Relaxed structures: V(110) on ZrC(001) (rock salt structure)

The metal film is strained to fit the substrate, and the learned potential PET-MAD placed it. DFT then relaxed the substrate's upper half and the film's two nearest planes, with the rest of the film rigid.

The interface (20 C, 36 V and 20 Zr atoms), relaxed in r2SCAN+rVV10:
76
Lattice="3.3255 6.651 0 -6.651 3.3255 0 0 0 26.8077" pbc="T T F"
C 0 -0.001 5.5
C -3.325 3.325 5.5
C 0 3.325 5.5
C -3.325 6.65 5.5
C 0 6.65 5.5
Zr -1.663 1.663 5.564
Zr -4.988 4.988 5.564
Zr -1.663 4.988 5.564
Zr 1.663 4.988 5.564
Zr -1.663 8.314 5.564
Zr 0 0 7.834
C -1.663 1.663 7.834
Zr -3.326 3.325 7.834
Zr 0 3.325 7.834
C -4.988 4.988 7.834
C -1.663 4.988 7.834
C 1.663 4.988 7.834
Zr -3.325 6.651 7.834
Zr 0 6.651 7.834
C -1.663 8.314 7.834
Zr -1.674 1.674 10.117
Zr -1.662 4.988 10.063
Zr -1.65 8.303 10.117
C -6.65 3.325 10.187
C -3.31 3.315 10.227
C -0.025 3.33 10.18
Zr -4.989 4.972 10.169
Zr 1.665 5.003 10.169
C -3.298 6.646 10.179
C -0.014 6.661 10.226
Zr -6.649 3.324 12.441
Zr 0.044 3.356 12.419
Zr -3.366 6.619 12.419
Zr -3.36 3.353 12.538
C 1.698 4.947 12.547
C -5.021 5.027 12.548
Zr 0.038 6.623 12.537
C -1.702 1.655 13.115
C -1.619 8.319 13.115
C -1.661 4.988 13.472
V 1.869 4.678 14.608
V -5.186 5.3 14.61
V -3.322 1.662 14.829
V -1.009 3.042 14.822
V -2.309 6.933 14.819
V -5.439 2.781 14.893
V 2.121 7.197 14.894
V -2.988 4.456 15.07
V -0.329 5.518 15.069
V 0.197 1.286 16.98
V -2.011 2.391 16.99
V -4.261 3.525 17.037
V 0.577 3.828 16.967
V -3.892 6.149 16.967
V 0.946 6.451 17.037
V -1.303 7.586 16.99
V -3.512 8.692 16.979
V -1.658 4.988 17.073
V -1.101 0.554 19.11
V -3.318 1.663 19.11
V -5.535 2.771 19.11
V -0.731 3.141 19.11
V -2.948 4.249 19.11
V 1.855 4.619 19.11
V -5.166 5.358 19.11
V -0.362 5.727 19.11
V -2.579 6.836 19.11
V 0.192 1.293 21.214
V -2.025 2.402 21.214
V -4.242 3.51 21.214
V 0.562 3.88 21.214
V -1.655 4.988 21.214
V -3.872 6.097 21.214
V 0.931 6.466 21.214
V -1.286 7.575 21.214
V -3.503 8.683 21.214

The substrate's slab alone (20 C and 20 Zr atoms), relaxed in r2SCAN+rVV10:
40
Lattice="3.3255 6.651 0 -6.651 3.3255 0 0 0 26.8077" pbc="T T F"
C 0 -0.001 5.5
C -3.325 3.325 5.5
C 0 3.325 5.5
C -3.325 6.65 5.5
C 0 6.65 5.5
Zr -1.663 1.663 5.564
Zr -4.988 4.988 5.564
Zr -1.663 4.988 5.564
Zr 1.663 4.988 5.564
Zr -1.663 8.314 5.564
Zr 0 0 7.834
C -1.663 1.663 7.834
Zr -3.326 3.325 7.834
Zr 0 3.325 7.834
C -4.988 4.988 7.834
C -1.663 4.988 7.834
C 1.663 4.988 7.834
Zr -3.325 6.651 7.834
Zr 0 6.651 7.834
C -1.663 8.314 7.834
C 0 0 10.193
Zr -1.663 1.663 10.163
C -3.326 3.325 10.193
C 0 3.325 10.193
Zr -4.988 4.988 10.163
Zr -1.663 4.988 10.163
Zr 1.663 4.988 10.163
C -3.325 6.651 10.193
C 0 6.651 10.193
Zr -1.663 8.314 10.163
Zr 0 0 12.446
Zr -3.326 3.325 12.446
Zr 0 3.325 12.446
Zr -3.326 6.651 12.446
Zr 0 6.651 12.446
C -1.663 1.663 12.507
C -4.988 4.989 12.507
C -1.663 4.989 12.507
C 1.663 4.989 12.507
C -1.663 8.314 12.507

The strained film alone (36 V atoms), relaxed in r2SCAN+rVV10:
36
Lattice="3.3255 6.651 0 -6.651 3.3255 0 0 0 26.8077" pbc="T T F"
V -0.591 2.905 14.887
V -2.808 4.014 14.887
V 1.995 4.383 14.887
V -5.025 5.122 14.887
V -0.222 5.492 14.887
V -2.439 6.6 14.887
V 2.365 6.97 14.887
V 0.148 8.078 14.887
V -2.069 9.187 14.887
V 0.33 1.056 16.913
V -1.887 2.164 16.913
V -4.104 3.273 16.913
V 0.7 3.642 16.913
V -1.517 4.751 16.913
V -3.734 5.859 16.913
V 1.069 6.229 16.913
V -1.148 7.337 16.913
V -3.365 8.446 16.913
V -0.595 2.902 19.024
V -2.812 4.01 19.024
V 1.992 4.38 19.024
V -5.029 5.119 19.024
V -0.225 5.488 19.024
V -2.442 6.597 19.024
V 2.361 6.966 19.024
V 0.144 8.075 19.024
V -2.073 9.183 19.024
V 0.329 1.054 21.128
V -1.888 2.163 21.128
V -4.105 3.271 21.128
V 0.698 3.641 21.128
V -1.519 4.749 21.128
V -3.736 5.858 21.128
V 1.068 6.227 21.128
V -1.149 7.336 21.128
V -3.366 8.444 21.128
